Relaxed structures from a DFT study of W at the Σ5 (210)[001] symmetric tilt grain boundary in fcc Cu

They can include metastable forms and reference structures, such as a clean host or a free molecule. Learned potentials proposed many of the starting structures, and made any amorphous part.

A periodic cell (Cu179W), relaxed in r2SCAN with the first 30 atoms held:
180
Lattice="10.727 0 0 3.5757 7.9954 0 0 0 24.6857" pbc="T T T"
Cu 2.682 3.903 0
Cu 6.257 3.903 0
Cu 9.833 3.903 0
Cu 4.47 7.901 0
Cu 8.045 7.901 0
Cu 11.621 7.901 0
Cu 4.47 2.358 1.133
Cu 8.045 2.358 1.133
Cu 11.621 2.358 1.133
Cu 6.257 6.355 1.133
Cu 9.833 6.355 1.133
Cu 13.409 6.355 1.133
Cu 2.682 0.771 1.672
Cu 6.257 0.771 1.672
Cu 9.833 0.771 1.672
Cu 4.47 4.769 1.672
Cu 8.045 4.769 1.672
Cu 11.621 4.769 1.672
Cu 2.682 0.771 23.013
Cu 6.257 0.771 23.013
Cu 9.833 0.771 23.013
Cu 4.47 4.769 23.013
Cu 8.045 4.769 23.013
Cu 11.621 4.769 23.013
Cu 4.47 2.358 23.553
Cu 8.045 2.358 23.553
Cu 11.621 2.358 23.553
Cu 6.257 6.355 23.553
Cu 9.833 6.355 23.553
Cu 13.409 6.355 23.553
Cu 2.683 3.215 2.561
Cu 6.257 3.215 2.561
Cu 9.833 3.213 2.56
Cu 4.469 7.214 2.56
Cu 8.046 7.215 2.559
Cu 11.62 7.213 2.559
Cu 0.893 1.584 3.403
Cu 4.471 1.585 3.405
Cu 8.045 1.585 3.406
Cu 2.683 5.582 3.404
Cu 6.255 5.583 3.401
Cu 9.833 5.583 3.404
Cu 11.618 4.007 4.148
Cu 2.682 0.009 4.154
Cu 6.259 0.009 4.155
Cu 9.83 0.01 4.155
Cu 4.47 4.009 4.155
Cu 8.046 4.007 4.153
Cu 2.682 2.417 4.967
Cu 6.258 2.415 4.969
Cu 9.83 2.415 4.97
Cu 4.467 6.417 4.966
Cu 8.042 6.415 4.964
Cu 11.625 6.413 4.967
Cu 0.894 0.82 5.779
Cu 4.47 0.819 5.783
Cu 8.043 0.815 5.788
Cu 2.68 4.813 5.779
Cu 6.256 4.819 5.775
Cu 9.832 4.818 5.78
Cu 11.619 3.229 6.548
Cu 4.472 3.225 6.558
Cu 8.042 3.227 6.555
Cu 6.255 7.229 6.559
Cu 9.832 7.221 6.554
Cu 13.41 7.225 6.562
Cu 2.683 1.633 7.371
Cu 6.26 1.626 7.379
Cu 9.826 1.629 7.374
Cu 4.472 5.632 7.366
Cu 8.04 5.63 7.367
Cu 11.62 5.628 7.375
Cu 0.888 0.05 8.18
Cu 4.473 0.04 8.181
Cu 8.043 0.031 8.193
Cu 2.686 4.045 8.175
Cu 6.258 4.037 8.173
Cu 9.825 4.041 8.173
Cu 4.479 2.455 8.939
Cu 8.034 2.456 8.941
Cu 11.619 2.469 8.933
Cu 6.254 6.481 8.938
Cu 9.829 6.458 8.939
Cu 13.411 6.462 8.942
Cu 6.254 0.82 9.799
Cu 9.842 0.846 9.809
Cu 2.672 0.862 9.802
Cu 4.5 4.846 9.757
Cu 11.621 4.837 9.786
Cu 8.011 4.85 9.764
Cu 2.737 3.321 10.642
Cu 9.778 3.315 10.633
Cu 6.256 3.261 10.654
Cu 4.486 7.29 10.66
Cu 8.017 7.272 10.656
Cu 11.626 7.257 10.674
Cu 4.465 1.683 11.234
Cu 8.048 1.678 11.23
Cu 2.725 5.703 11.225
Cu 6.246 5.674 11.237
Cu 9.794 5.709 11.218
W 0.893 1.794 11.389
Cu 6.245 0.068 12.345
Cu 4.485 4.064 12.349
Cu 8.034 4.06 12.335
Cu 11.613 4.229 12.297
Cu 9.839 0.04 12.372
Cu 2.681 0.053 12.38
Cu 4.469 1.533 13.501
Cu 8.046 1.524 13.495
Cu 2.67 5.512 13.496
Cu 6.288 5.492 13.504
Cu 9.809 5.527 13.486
Cu 0.885 1.34 13.693
Cu 2.601 3.071 13.891
Cu 9.899 3.078 13.891
Cu 6.263 3.1 14.016
Cu 8.051 7.107 14.027
Cu 11.598 7.094 13.999
Cu 4.483 7.006 14.057
Cu 6.257 0.681 14.923
Cu 4.454 4.631 14.905
Cu 8.07 4.644 14.916
Cu 11.605 4.674 14.916
Cu 2.737 0.659 14.974
Cu 9.767 0.652 14.972
Cu 4.466 2.322 15.764
Cu 8.046 2.322 15.761
Cu 11.614 2.343 15.81
Cu 6.269 6.299 15.766
Cu 9.829 6.308 15.762
Cu 13.395 6.3 15.763
Cu 2.678 3.9 16.5
Cu 6.259 3.902 16.509
Cu 9.829 3.9 16.51
Cu 4.467 7.907 16.495
Cu 8.067 7.896 16.529
Cu 11.595 7.893 16.525
Cu 2.685 1.515 17.336
Cu 6.258 1.519 17.332
Cu 9.825 1.514 17.338
Cu 4.468 5.51 17.313
Cu 8.046 5.504 17.327
Cu 11.617 5.5 17.325
Cu 4.468 3.131 18.136
Cu 8.043 3.125 18.142
Cu 6.257 7.125 18.132
Cu 9.832 7.117 18.145
Cu 13.406 7.122 18.13
Cu 11.62 3.13 18.157
Cu 0.892 0.728 18.913
Cu 4.47 0.734 18.917
Cu 8.043 0.731 18.919
Cu 2.684 4.73 18.909
Cu 6.255 4.73 18.908
Cu 9.83 4.726 18.915
Cu 2.682 2.347 19.727
Cu 6.255 2.349 19.729
Cu 9.832 2.345 19.732
Cu 4.469 6.344 19.717
Cu 8.041 6.344 19.724
Cu 11.622 6.34 19.723
Cu 4.47 3.954 20.535
Cu 8.043 3.955 20.537
Cu 11.621 3.956 20.54
Cu 13.408 7.949 20.534
Cu 6.257 7.951 20.535
Cu 9.832 7.951 20.536
Cu 0.896 1.544 21.289
Cu 4.469 1.544 21.289
Cu 8.044 1.544 21.29
Cu 2.685 5.542 21.285
Cu 6.255 5.543 21.285
Cu 9.832 5.542 21.287
Cu 2.683 3.192 22.126
Cu 6.257 3.194 22.128
Cu 9.833 3.192 22.126
Cu 4.47 7.19 22.124
Cu 8.046 7.189 22.126
Cu 11.62 7.189 22.125

A slab (Cu179W), relaxed in r2SCAN with the first 30 atoms held:
180
Lattice="10.727 0 0 3.5757 7.9954 0 0 0 36.25" pbc="T T F"
Cu 2.678 0.809 16.051
Cu 6.254 0.809 16.051
Cu 9.829 0.809 16.051
Cu 4.466 4.806 16.051
Cu 8.042 4.806 16.051
Cu 11.617 4.806 16.051
Cu 4.466 2.399 16.594
Cu 8.042 2.399 16.594
Cu 11.617 2.399 16.594
Cu 6.254 6.396 16.594
Cu 9.829 6.396 16.594
Cu 13.405 6.396 16.594
Cu 2.678 3.949 17.728
Cu 6.254 3.949 17.728
Cu 9.829 3.949 17.728
Cu 4.466 7.947 17.728
Cu 8.042 7.947 17.728
Cu 11.617 7.947 17.728
Cu 4.466 2.401 18.861
Cu 8.042 2.401 18.861
Cu 11.617 2.401 18.861
Cu 6.254 6.399 18.861
Cu 9.829 6.399 18.861
Cu 13.405 6.399 18.861
Cu 2.678 0.811 19.405
Cu 6.254 0.811 19.405
Cu 9.829 0.811 19.405
Cu 4.466 4.809 19.405
Cu 8.042 4.809 19.405
Cu 11.617 4.809 19.405
Cu 0.887 1.621 6.488
Cu 4.462 1.62 6.488
Cu 8.039 1.62 6.49
Cu 2.676 5.617 6.49
Cu 6.251 5.618 6.49
Cu 9.825 5.618 6.491
Cu 2.675 3.202 7.162
Cu 6.25 3.202 7.163
Cu 9.827 3.202 7.163
Cu 4.463 7.2 7.163
Cu 8.038 7.2 7.164
Cu 11.614 7.2 7.163
Cu 2.675 0.786 7.91
Cu 6.25 0.786 7.911
Cu 9.827 0.787 7.911
Cu 4.463 4.784 7.912
Cu 8.038 4.784 7.913
Cu 11.614 4.784 7.912
Cu 4.462 2.42 8.765
Cu 8.039 2.42 8.766
Cu 11.615 2.42 8.766
Cu 6.25 6.419 8.768
Cu 9.827 6.418 8.767
Cu 13.403 6.418 8.766
Cu 0.888 0.016 9.56
Cu 4.463 0.016 9.561
Cu 8.039 0.016 9.559
Cu 2.676 4.013 9.56
Cu 6.25 4.013 9.559
Cu 9.827 4.014 9.559
Cu 2.676 1.604 10.348
Cu 6.252 1.605 10.349
Cu 9.829 1.605 10.349
Cu 4.464 5.603 10.351
Cu 8.04 5.603 10.351
Cu 11.616 5.603 10.351
Cu 4.465 3.204 11.157
Cu 8.04 3.205 11.156
Cu 11.616 3.205 11.157
Cu 6.252 7.202 11.159
Cu 9.829 7.203 11.157
Cu 13.404 7.202 11.157
Cu 0.889 0.81 11.953
Cu 4.464 0.81 11.953
Cu 8.041 0.81 11.951
Cu 2.677 4.808 11.953
Cu 6.252 4.807 11.952
Cu 9.828 4.808 11.952
Cu 2.676 2.415 12.754
Cu 6.253 2.415 12.756
Cu 9.828 2.416 12.756
Cu 4.464 6.413 12.757
Cu 8.04 6.413 12.756
Cu 11.616 6.414 12.758
Cu 2.677 0.016 13.565
Cu 6.253 0.016 13.564
Cu 9.828 0.016 13.564
Cu 4.465 4.014 13.563
Cu 8.04 4.014 13.563
Cu 11.616 4.014 13.564
Cu 0.889 1.601 14.328
Cu 4.465 1.601 14.327
Cu 8.04 1.6 14.326
Cu 2.677 5.598 14.328
Cu 6.253 5.599 14.327
Cu 9.828 5.598 14.327
Cu 2.679 3.24 15.16
Cu 6.254 3.24 15.161
Cu 9.829 3.24 15.162
Cu 4.466 7.238 15.163
Cu 8.042 7.238 15.161
Cu 11.617 7.238 15.164
Cu 2.676 3.244 20.284
Cu 6.254 3.243 20.293
Cu 9.831 3.242 20.293
Cu 4.465 7.241 20.294
Cu 8.042 7.237 20.295
Cu 11.618 7.238 20.294
Cu 0.888 1.601 21.134
Cu 4.467 1.602 21.131
Cu 8.041 1.601 21.131
Cu 2.683 5.599 21.133
Cu 6.25 5.601 21.134
Cu 9.826 5.599 21.132
Cu 2.678 0.019 21.892
Cu 6.254 0.018 21.886
Cu 9.827 0.017 21.888
Cu 4.463 4.013 21.888
Cu 8.041 4.019 21.884
Cu 11.618 4.019 21.887
Cu 2.676 2.419 22.687
Cu 6.254 2.417 22.702
Cu 9.826 2.418 22.698
Cu 4.465 6.415 22.707
Cu 8.038 6.416 22.706
Cu 11.617 6.411 22.697
Cu 0.883 0.809 23.509
Cu 4.468 0.809 23.507
Cu 8.041 0.813 23.51
Cu 2.674 4.804 23.514
Cu 6.252 4.808 23.509
Cu 9.829 4.806 23.508
Cu 4.464 3.213 24.289
Cu 8.042 3.213 24.29
Cu 11.613 3.211 24.289
Cu 6.246 7.209 24.303
Cu 9.842 7.202 24.286
Cu 13.393 7.202 24.29
Cu 2.679 1.615 25.088
Cu 6.255 1.607 25.102
Cu 9.823 1.612 25.105
Cu 4.455 5.601 25.11
Cu 8.043 5.616 25.098
Cu 11.618 5.606 25.113
Cu 0.866 0.003 25.914
Cu 4.486 0.002 25.909
Cu 8.038 0.015 25.909
Cu 2.672 3.998 25.922
Cu 6.261 4.005 25.896
Cu 9.823 4.015 25.901
Cu 4.479 2.445 26.706
Cu 8.039 2.434 26.697
Cu 11.6 2.432 26.701
Cu 6.247 6.391 26.705
Cu 9.832 6.418 26.707
Cu 13.395 6.423 26.709
Cu 6.254 0.843 27.505
Cu 9.816 0.836 27.507
Cu 4.451 4.836 27.503
Cu 8.05 4.833 27.491
Cu 11.614 4.824 27.506
W 2.682 0.812 27.573
Cu 11.607 7.199 28.337
Cu 2.675 3.225 28.413
Cu 6.254 3.228 28.352
Cu 9.825 3.208 28.352
Cu 4.428 7.178 28.416
Cu 8.077 7.184 28.405
Cu 8.03 1.643 29.103
Cu 2.633 5.625 29.124
Cu 6.27 5.632 29.104
Cu 9.846 5.604 29.117
Cu 0.845 1.63 29.166
Cu 4.511 1.65 29.17
Cu 6.304 0.038 29.794
Cu 9.762 0.055 29.8
Cu 8.044 4.042 29.78
Cu 11.583 4.032 29.815
Cu 4.487 4.092 29.793
Cu 2.683 0.047 29.899

A slab (Cu179W), relaxed in r2SCAN with the first 30 atoms held:
180
Lattice="10.727 0 0 3.5757 7.9954 0 0 0 36.25" pbc="T T F"
Cu 2.678 0.809 16.051
Cu 6.254 0.809 16.051
Cu 9.829 0.809 16.051
Cu 4.466 4.806 16.051
Cu 8.042 4.806 16.051
Cu 11.617 4.806 16.051
Cu 4.466 2.399 16.594
Cu 8.042 2.399 16.594
Cu 11.617 2.399 16.594
Cu 6.254 6.396 16.594
Cu 9.829 6.396 16.594
Cu 13.405 6.396 16.594
Cu 2.678 3.949 17.728
Cu 6.254 3.949 17.728
Cu 9.829 3.949 17.728
Cu 4.466 7.947 17.728
Cu 8.042 7.947 17.728
Cu 11.617 7.947 17.728
Cu 4.466 2.401 18.861
Cu 8.042 2.401 18.861
Cu 11.617 2.401 18.861
Cu 6.254 6.399 18.861
Cu 9.829 6.399 18.861
Cu 13.405 6.399 18.861
Cu 2.678 0.811 19.405
Cu 6.254 0.811 19.405
Cu 9.829 0.811 19.405
Cu 4.466 4.809 19.405
Cu 8.042 4.809 19.405
Cu 11.617 4.809 19.405
Cu 0.887 1.622 6.489
Cu 4.463 1.622 6.49
Cu 8.039 1.622 6.489
Cu 2.676 5.62 6.49
Cu 6.251 5.62 6.49
Cu 9.826 5.62 6.49
Cu 2.675 3.204 7.163
Cu 6.251 3.204 7.163
Cu 9.827 3.204 7.163
Cu 4.463 7.202 7.163
Cu 8.039 7.202 7.163
Cu 11.614 7.202 7.163
Cu 2.675 0.788 7.912
Cu 6.251 0.788 7.912
Cu 9.827 0.788 7.912
Cu 4.463 4.786 7.912
Cu 8.039 4.786 7.912
Cu 11.614 4.786 7.912
Cu 4.464 2.423 8.767
Cu 8.039 2.422 8.766
Cu 11.615 2.422 8.766
Cu 6.252 6.42 8.767
Cu 9.827 6.42 8.766
Cu 13.402 6.42 8.767
Cu 0.888 0.018 9.56
Cu 4.464 0.018 9.559
Cu 8.04 0.018 9.559
Cu 2.676 4.016 9.56
Cu 6.252 4.016 9.559
Cu 9.827 4.016 9.56
Cu 6.253 1.607 10.35
Cu 9.828 1.607 10.349
Cu 2.677 1.607 10.35
Cu 4.465 5.605 10.35
Cu 8.041 5.605 10.35
Cu 11.616 5.605 10.351
Cu 4.465 3.207 11.158
Cu 8.041 3.207 11.156
Cu 11.616 3.207 11.156
Cu 6.253 7.205 11.157
Cu 9.829 7.205 11.157
Cu 13.404 7.205 11.158
Cu 0.889 0.812 11.952
Cu 4.465 0.812 11.951
Cu 8.041 0.812 11.952
Cu 2.677 4.81 11.952
Cu 6.253 4.81 11.951
Cu 9.829 4.81 11.953
Cu 2.677 2.418 12.757
Cu 6.253 2.418 12.756
Cu 9.828 2.417 12.756
Cu 4.465 6.416 12.757
Cu 8.041 6.415 12.756
Cu 11.616 6.416 12.758
Cu 2.677 0.018 13.564
Cu 6.252 0.018 13.563
Cu 9.828 0.018 13.564
Cu 4.465 4.016 13.564
Cu 8.04 4.015 13.563
Cu 11.616 4.015 13.563
Cu 0.889 1.602 14.326
Cu 4.465 1.602 14.326
Cu 8.04 1.602 14.327
Cu 2.677 5.6 14.327
Cu 6.253 5.6 14.326
Cu 9.828 5.599 14.328
Cu 2.678 3.241 15.163
Cu 6.254 3.242 15.163
Cu 9.829 3.241 15.161
Cu 4.466 7.239 15.163
Cu 8.042 7.239 15.162
Cu 11.617 7.239 15.164
Cu 2.677 3.241 20.292
Cu 6.255 3.241 20.294
Cu 9.829 3.24 20.292
Cu 4.464 7.237 20.292
Cu 8.042 7.239 20.295
Cu 11.618 7.237 20.293
Cu 0.888 1.599 21.134
Cu 4.466 1.602 21.131
Cu 8.041 1.601 21.133
Cu 2.677 5.6 21.133
Cu 6.256 5.599 21.133
Cu 9.826 5.599 21.129
Cu 2.674 0.016 21.883
Cu 6.259 0.015 21.887
Cu 9.826 0.017 21.89
Cu 4.465 4.015 21.885
Cu 8.041 4.015 21.89
Cu 11.616 4.016 21.883
Cu 2.675 2.418 22.698
Cu 6.253 2.416 22.703
Cu 9.829 2.42 22.703
Cu 4.463 6.415 22.701
Cu 8.043 6.416 22.705
Cu 11.614 6.411 22.702
Cu 0.886 0.81 23.511
Cu 4.465 0.808 23.495
Cu 8.041 0.811 23.512
Cu 2.676 4.809 23.509
Cu 6.251 4.808 23.506
Cu 9.829 4.806 23.508
Cu 4.464 3.214 24.291
Cu 8.037 3.212 24.297
Cu 11.617 3.213 24.293
Cu 6.253 7.206 24.288
Cu 9.829 7.205 24.3
Cu 13.401 7.208 24.298
Cu 2.688 1.606 25.088
Cu 6.242 1.606 25.097
Cu 9.823 1.611 25.101
Cu 4.465 5.611 25.104
Cu 8.042 5.607 25.102
Cu 11.61 5.61 25.107
Cu 0.895 0.015 25.904
Cu 4.468 0.01 25.899
Cu 8.027 0.003 25.915
Cu 2.677 4.007 25.901
Cu 6.247 4.011 25.907
Cu 9.83 4.003 25.926
Cu 4.46 2.43 26.695
Cu 8.018 2.412 26.696
Cu 11.635 2.416 26.695
Cu 6.252 6.428 26.682
Cu 9.825 6.418 26.719
Cu 13.405 6.416 26.686
Cu 2.688 0.825 27.494
Cu 6.235 0.826 27.502
Cu 9.828 0.789 27.471
Cu 8.03 4.837 27.503
Cu 4.461 4.851 27.494
Cu 11.627 4.851 27.514
Cu 2.689 3.235 28.342
Cu 6.231 3.221 28.346
Cu 8.041 7.207 28.331
W 9.827 3.169 28.429
Cu 4.476 7.221 28.366
Cu 11.598 7.212 28.384
Cu 0.989 1.628 29.137
Cu 4.448 1.64 29.096
Cu 7.953 1.61 29.135
Cu 6.25 5.641 29.08
Cu 2.686 5.683 29.097
Cu 9.818 5.625 29.165
Cu 2.732 0.013 29.812
Cu 6.189 0.039 29.824
Cu 9.835 0.173 29.773
Cu 4.46 4.073 29.779
Cu 7.984 4.031 29.868
Cu 11.67 4.053 29.866

A slab (Cu179W, net moment 3.1 μB), relaxed in r2SCAN with the first 30 atoms held:
180
Lattice="10.727 0 0 3.5757 7.9954 0 0 0 36.25" pbc="T T F"
Cu 2.678 0.809 16.051
Cu 6.254 0.809 16.051
Cu 9.829 0.809 16.051
Cu 4.466 4.806 16.051
Cu 8.042 4.806 16.051
Cu 11.617 4.806 16.051
Cu 4.466 2.399 16.594
Cu 8.042 2.399 16.594
Cu 11.617 2.399 16.594
Cu 6.254 6.396 16.594
Cu 9.829 6.396 16.594
Cu 13.405 6.396 16.594
Cu 2.678 3.949 17.728
Cu 6.254 3.949 17.728
Cu 9.829 3.949 17.728
Cu 4.466 7.947 17.728
Cu 8.042 7.947 17.728
Cu 11.617 7.947 17.728
Cu 4.466 2.401 18.861
Cu 8.042 2.401 18.861
Cu 11.617 2.401 18.861
Cu 6.254 6.399 18.861
Cu 9.829 6.399 18.861
Cu 13.405 6.399 18.861
Cu 2.678 0.811 19.405
Cu 6.254 0.811 19.405
Cu 9.829 0.811 19.405
Cu 4.466 4.809 19.405
Cu 8.042 4.809 19.405
Cu 11.617 4.809 19.405
Cu 0.888 1.621 6.488
Cu 4.463 1.621 6.488
Cu 8.039 1.621 6.489
Cu 2.676 5.619 6.489
Cu 6.251 5.619 6.489
Cu 9.826 5.619 6.489
Cu 2.675 3.203 7.162
Cu 6.251 3.203 7.162
Cu 9.827 3.203 7.162
Cu 4.463 7.2 7.162
Cu 8.039 7.2 7.162
Cu 11.614 7.201 7.163
Cu 2.675 0.787 7.91
Cu 6.25 0.787 7.911
Cu 9.827 0.787 7.911
Cu 4.463 4.785 7.911
Cu 8.039 4.785 7.911
Cu 11.615 4.785 7.912
Cu 4.463 2.421 8.766
Cu 8.039 2.421 8.766
Cu 11.615 2.421 8.766
Cu 6.251 6.419 8.766
Cu 9.827 6.419 8.766
Cu 13.403 6.419 8.766
Cu 0.888 0.017 9.559
Cu 4.464 0.017 9.559
Cu 8.04 0.017 9.559
Cu 2.676 4.015 9.559
Cu 6.251 4.014 9.559
Cu 9.827 4.014 9.559
Cu 2.677 1.606 10.349
Cu 6.252 1.606 10.35
Cu 9.828 1.606 10.349
Cu 4.465 5.604 10.35
Cu 8.04 5.604 10.35
Cu 11.616 5.604 10.35
Cu 4.465 3.206 11.157
Cu 8.041 3.205 11.157
Cu 11.617 3.206 11.157
Cu 6.253 7.203 11.158
Cu 9.829 7.203 11.157
Cu 13.404 7.203 11.157
Cu 0.89 0.811 11.952
Cu 4.465 0.811 11.952
Cu 8.041 0.811 11.952
Cu 2.677 4.809 11.952
Cu 6.253 4.809 11.952
Cu 9.829 4.809 11.951
Cu 2.677 2.416 12.755
Cu 6.253 2.417 12.756
Cu 9.828 2.416 12.755
Cu 4.465 6.414 12.756
Cu 8.04 6.414 12.756
Cu 11.616 6.414 12.757
Cu 2.677 0.017 13.565
Cu 6.253 0.017 13.564
Cu 9.828 0.017 13.564
Cu 4.465 4.015 13.564
Cu 8.041 4.015 13.563
Cu 11.616 4.015 13.564
Cu 0.89 1.601 14.327
Cu 4.465 1.602 14.327
Cu 8.041 1.601 14.327
Cu 2.677 5.599 14.327
Cu 6.253 5.599 14.327
Cu 9.828 5.599 14.326
Cu 2.678 3.241 15.161
Cu 6.254 3.241 15.162
Cu 9.829 3.241 15.161
Cu 4.466 7.238 15.162
Cu 8.042 7.239 15.162
Cu 11.617 7.238 15.163
Cu 2.678 3.242 20.289
Cu 6.254 3.241 20.292
Cu 9.83 3.241 20.293
Cu 4.466 7.238 20.293
Cu 8.041 7.238 20.293
Cu 11.618 7.238 20.294
Cu 0.89 1.6 21.133
Cu 4.466 1.602 21.134
Cu 8.041 1.602 21.132
Cu 2.677 5.599 21.133
Cu 6.253 5.599 21.133
Cu 9.831 5.599 21.132
Cu 2.677 0.017 21.887
Cu 6.253 0.017 21.885
Cu 9.829 0.017 21.885
Cu 4.465 4.015 21.886
Cu 8.04 4.016 21.884
Cu 11.617 4.014 21.885
Cu 2.677 2.418 22.695
Cu 6.252 2.419 22.701
Cu 9.827 2.417 22.7
Cu 4.463 6.413 22.702
Cu 8.04 6.413 22.701
Cu 11.617 6.413 22.704
Cu 0.887 0.808 23.509
Cu 4.465 0.808 23.507
Cu 8.04 0.808 23.505
Cu 2.679 4.803 23.509
Cu 6.25 4.808 23.509
Cu 9.827 4.805 23.506
Cu 4.464 3.208 24.295
Cu 8.039 3.212 24.29
Cu 11.616 3.208 24.293
Cu 6.251 7.206 24.295
Cu 9.828 7.206 24.29
Cu 13.403 7.203 24.292
Cu 2.676 1.608 25.09
Cu 6.256 1.607 25.099
Cu 9.823 1.609 25.098
Cu 4.462 5.603 25.109
Cu 8.04 5.608 25.103
Cu 11.617 5.597 25.101
Cu 0.879 0.005 25.904
Cu 4.469 0.007 25.905
Cu 8.042 0 25.899
Cu 2.674 3.993 25.918
Cu 6.253 4.006 25.906
Cu 9.827 4.002 25.902
Cu 4.471 2.418 26.697
Cu 8.039 2.42 26.693
Cu 11.605 2.416 26.695
Cu 6.246 6.416 26.698
Cu 9.841 6.411 26.688
Cu 13.393 6.404 26.694
Cu 2.673 0.831 27.471
Cu 6.272 0.815 27.485
Cu 9.807 0.814 27.485
Cu 4.457 4.812 27.496
Cu 8.04 4.836 27.485
Cu 11.617 4.812 27.499
Cu 6.274 3.202 28.328
Cu 9.802 3.201 28.333
Cu 4.448 7.179 28.338
Cu 8.052 7.192 28.337
Cu 2.676 3.161 28.384
Cu 11.616 7.185 28.363
Cu 0.834 1.617 29.095
Cu 4.512 1.625 29.099
Cu 8.041 1.607 29.102
Cu 2.671 5.587 29.096
Cu 6.253 5.624 29.126
Cu 9.829 5.608 29.091
Cu 6.239 0.028 29.786
Cu 9.841 0.014 29.787
Cu 4.493 4.02 29.777
Cu 8.033 4.039 29.776
Cu 11.59 4.01 29.775
W 2.672 0.078 29.907
